Relaxed structures from a DFT study of a free-standing (101) film of 8 cation layers cut from polar orthorhombic (Pca21) HfO2; polar axis c, 1×2 cell, with 1 × (OH⁻ added on the positive face and H⁺ added on the negative face) per 73 Å² cell

They can include metastable forms, forms that only their symmetry keeps from distorting, and reference structures, such as a clean host or a free molecule. Many lattices were held, and may come from another functional. Learned potentials proposed many of the starting structures, and made any amorphous part.

A film (2 H, 32 Hf and 65 O atoms), relaxed in r2SCAN+rVV10:
99
Lattice="5.0147 0 0 0 14.5163 0 0 0 29" pbc="T T F"
H 4.22 1.476 6.997
O 1.826 13.049 7.192
O 4.29 0.742 7.624
O 4.378 3.321 8.038
O 1.914 2.134 8.123
O 2.15 9.359 8.088
Hf 1.184 0.172 8.23
O 2.387 5.711 8.232
O 4.521 10.555 8.175
Hf 1.254 11.409 8.161
Hf 1.41 7.506 8.507
Hf 1.088 4.066 8.559
O 5.003 6.057 8.614
O 0.299 13.045 9.128
Hf 3.618 2.074 9.445
Hf 3.638 9.587 9.734
O 2.626 0.04 9.792
O 2.312 11.336 9.879
O 0.294 1.089 10.016
O 2.513 3.819 10.03
Hf 3.648 5.575 10.026
O 2.692 7.516 10.023
O 0.3 8.427 9.952
Hf 3.745 12.873 10.317
O 0.031 3.999 10.414
O 4.658 11.091 10.859
Hf 1.378 0.351 11.643
O 2.799 1.945 11.612
O 4.671 6.473 11.669
Hf 1.319 7.618 11.749
O 2.688 9.39 11.673
O 2.32 5.595 11.793
Hf 1.451 3.634 11.923
O 2.303 12.85 11.912
O 4.652 13.767 11.874
Hf 1.332 10.971 11.991
O 0.404 1.981 12.593
O 0.361 9.23 12.652
O 0.373 4.572 13.496
Hf 3.708 5.706 13.461
O 2.344 7.477 13.519
O 2.292 0.2 13.555
O 2.755 3.674 13.602
O 0.331 11.834 13.611
Hf 3.656 12.96 13.599
Hf 3.704 1.787 13.716
O 2.684 10.954 13.711
Hf 3.675 9.098 13.765
O 4.712 7.319 14.345
O 4.655 0.082 14.462
Hf 1.367 3.813 15.3
O 2.704 5.587 15.291
O 4.697 2.681 15.366
O 4.662 9.939 15.407
Hf 1.328 11.065 15.383
O 2.678 12.85 15.4
O 2.336 1.819 15.459
O 2.32 9.05 15.499
Hf 1.339 7.184 15.563
Hf 1.336 14.487 15.592
O 0.34 5.424 16.208
O 0.327 12.715 16.247
Hf 3.681 1.982 17.132
O 2.398 3.714 17.078
O 0.341 0.813 17.233
O 0.305 8.025 17.172
Hf 3.663 9.205 17.177
O 2.359 10.959 17.155
O 2.693 7.163 17.303
O 2.708 14.467 17.323
Hf 3.681 5.288 17.386
Hf 3.665 12.564 17.392
O 4.719 3.552 18.081
O 4.705 10.837 18.067
Hf 1.318 7.273 18.934
Hf 1.339 0.032 18.96
O 2.637 1.844 18.995
O 2.612 9.088 18.984
O 2.276 5.271 19.12
O 4.618 6.173 19.075
O 2.271 12.557 19.113
O 4.619 13.458 19.082
Hf 1.259 10.722 19.418
Hf 1.241 3.515 19.495
O 0.225 8.901 19.822
O 0.287 1.613 19.938
O 2.229 7.244 20.705
Hf 3.652 12.655 20.735
Hf 3.55 1.586 20.821
Hf 3.682 5.545 20.808
O 2.31 14.481 20.798
O 0.199 4.293 20.928
Hf 3.576 8.74 20.875
O 0.296 11.632 20.886
O 2.825 10.69 21.037
O 2.743 3.383 21.103
O 4.373 7.116 21.809
O 4.451 14.318 21.894
H 0.398 14.29 22.003

A film (2 H, 32 Hf and 65 O atoms), relaxed in r2SCAN+rVV10:
99
Lattice="5.0147 0 0 0 14.5163 0 0 0 30.6" pbc="T T F"
H 4.214 1.476 6.981
O 1.818 13.053 7.174
O 4.285 0.743 7.609
O 4.375 3.322 8.018
O 1.911 2.136 8.101
O 2.142 9.364 8.066
Hf 1.246 11.414 8.143
Hf 1.18 0.176 8.213
O 2.384 5.714 8.211
O 4.51 10.567 8.155
Hf 1.084 4.069 8.537
Hf 1.405 7.509 8.483
O 4.999 6.059 8.592
O 0.296 13.052 9.116
Hf 3.613 2.078 9.425
Hf 3.632 9.589 9.712
O 2.622 0.045 9.777
O 0.294 8.428 9.926
O 2.304 11.337 9.861
O 0.292 1.1 9.998
O 2.51 3.822 10.008
Hf 3.644 5.579 10.005
O 2.689 7.519 9.998
Hf 3.738 12.873 10.297
O 0.029 4.007 10.393
O 4.652 11.092 10.84
Hf 1.37 0.355 11.624
O 2.794 1.952 11.597
O 2.683 9.392 11.648
O 4.665 6.481 11.654
Hf 1.32 7.618 11.727
O 2.317 5.599 11.769
Hf 1.447 3.64 11.899
O 2.297 12.85 11.895
O 4.646 13.768 11.852
Hf 1.325 10.968 11.972
O 0.398 1.989 12.576
O 0.358 9.224 12.627
Hf 3.706 5.715 13.445
O 2.281 0.206 13.534
O 0.37 4.578 13.469
O 2.349 7.476 13.493
O 2.751 3.691 13.584
O 0.317 11.827 13.591
Hf 3.647 12.96 13.577
Hf 3.698 1.798 13.698
Hf 3.671 9.091 13.741
O 2.676 10.945 13.695
O 4.721 7.319 14.345
O 4.641 0.087 14.426
O 4.675 2.707 15.347
Hf 1.36 3.816 15.267
O 2.712 5.616 15.291
O 2.314 1.828 15.437
O 4.682 9.889 15.381
Hf 1.316 11.06 15.364
O 2.658 12.848 15.369
O 2.334 9.038 15.479
Hf 1.334 7.206 15.583
Hf 1.32 14.482 15.551
O 0.347 5.425 16.159
O 0.304 12.715 16.221
Hf 3.63 1.979 17.121
O 2.38 3.738 17.062
O 2.366 10.943 17.107
O 0.288 0.815 17.165
O 0.376 8.029 17.246
Hf 3.684 9.193 17.157
Hf 3.717 5.311 17.326
O 2.745 7.191 17.34
O 2.68 14.464 17.281
Hf 3.632 12.551 17.373
O 4.714 10.8 17.978
O 4.69 3.567 18.064
Hf 1.261 0.032 18.884
O 2.579 1.844 18.952
O 4.759 6.106 19.015
Hf 1.458 7.322 19.041
O 2.651 9.188 19.008
O 2.175 12.558 19.043
O 2.314 5.269 19.073
O 4.572 13.403 19.075
Hf 1.226 3.472 19.416
Hf 1.223 10.713 19.369
O 0.206 1.651 19.841
O 0.353 8.772 19.962
Hf 3.658 5.347 20.599
O 4.815 11.171 20.731
O 2.162 14.486 20.668
Hf 3.539 1.447 20.846
O 2.835 7.242 20.771
Hf 3.524 12.783 20.753
O 0.354 4.425 20.924
O 2.853 3.411 20.993
Hf 3.697 9.314 20.99
O 2.411 10.92 21.089
O 4.3 14.308 21.778
O 4.111 8.899 22.835
H 4.535 9.239 23.619

A film (2 H, 32 Hf and 65 O atoms), relaxed in r2SCAN+rVV10:
99
Lattice="5.0147 0 0 0 14.5163 0 0 0 30.7" pbc="T T F"
H 4.214 1.478 6.98
O 1.82 13.055 7.172
O 4.283 0.745 7.608
O 4.374 3.323 8.016
O 1.909 2.137 8.104
O 2.144 9.364 8.066
O 4.514 10.559 8.149
Hf 1.247 11.415 8.14
Hf 1.178 0.176 8.212
O 2.384 5.715 8.211
Hf 1.083 4.071 8.536
Hf 1.405 7.51 8.483
O 4.999 6.058 8.593
O 0.29 13.05 9.107
Hf 3.613 2.079 9.424
Hf 3.633 9.59 9.709
O 2.619 0.044 9.777
O 0.294 8.428 9.926
O 2.306 11.34 9.857
O 0.288 1.096 9.999
O 2.509 3.824 10.008
Hf 3.644 5.58 10.005
O 2.689 7.52 9.998
Hf 3.738 12.875 10.297
O 0.027 4.005 10.392
O 4.654 11.093 10.835
Hf 1.369 0.356 11.625
O 2.792 1.953 11.596
O 2.682 9.394 11.646
O 4.665 6.481 11.654
Hf 1.32 7.62 11.726
O 2.317 5.6 11.769
Hf 1.446 3.641 11.899
O 2.296 12.85 11.896
O 4.647 13.766 11.853
Hf 1.324 10.969 11.971
O 0.397 1.99 12.575
O 0.356 9.225 12.625
Hf 3.705 5.717 13.445
O 2.28 0.205 13.534
O 0.369 4.579 13.468
O 2.349 7.479 13.492
O 2.75 3.693 13.584
O 0.314 11.825 13.592
Hf 3.646 12.96 13.578
Hf 3.697 1.798 13.698
Hf 3.671 9.093 13.741
O 2.674 10.945 13.696
O 4.722 7.321 14.347
O 4.639 0.087 14.427
O 4.674 2.708 15.346
Hf 1.358 3.818 15.266
O 2.711 5.621 15.291
O 2.312 1.828 15.436
O 4.682 9.889 15.384
Hf 1.315 11.061 15.366
O 2.657 12.846 15.371
O 2.334 9.039 15.481
Hf 1.333 7.209 15.586
Hf 1.319 14.483 15.552
O 0.346 5.427 16.159
O 0.301 12.715 16.222
Hf 3.629 1.981 17.121
O 2.382 3.74 17.056
O 2.362 10.94 17.114
O 0.287 0.818 17.164
Hf 3.684 9.194 17.159
Hf 3.717 5.312 17.325
O 2.745 7.194 17.345
O 0.377 8.033 17.253
O 2.678 14.466 17.281
Hf 3.63 12.552 17.377
O 4.713 10.8 17.981
O 4.689 3.569 18.065
Hf 1.259 0.035 18.884
O 2.577 1.847 18.952
O 4.76 6.106 19.015
Hf 1.46 7.319 19.049
O 2.661 9.187 19.024
O 2.174 12.562 19.043
O 2.313 5.265 19.069
O 4.569 13.41 19.074
Hf 1.222 3.472 19.419
Hf 1.227 10.717 19.369
O 0.204 1.653 19.841
O 0.365 8.771 19.983
Hf 3.656 5.343 20.595
O 4.819 11.183 20.722
O 2.16 14.489 20.668
Hf 3.537 1.448 20.847
O 2.83 7.23 20.772
Hf 3.525 12.787 20.756
O 0.354 4.426 20.929
O 2.849 3.411 20.996
Hf 3.699 9.326 20.985
O 2.413 10.929 21.086
O 4.299 14.315 21.781
O 4.079 8.945 22.841
H 3.715 8.868 23.72
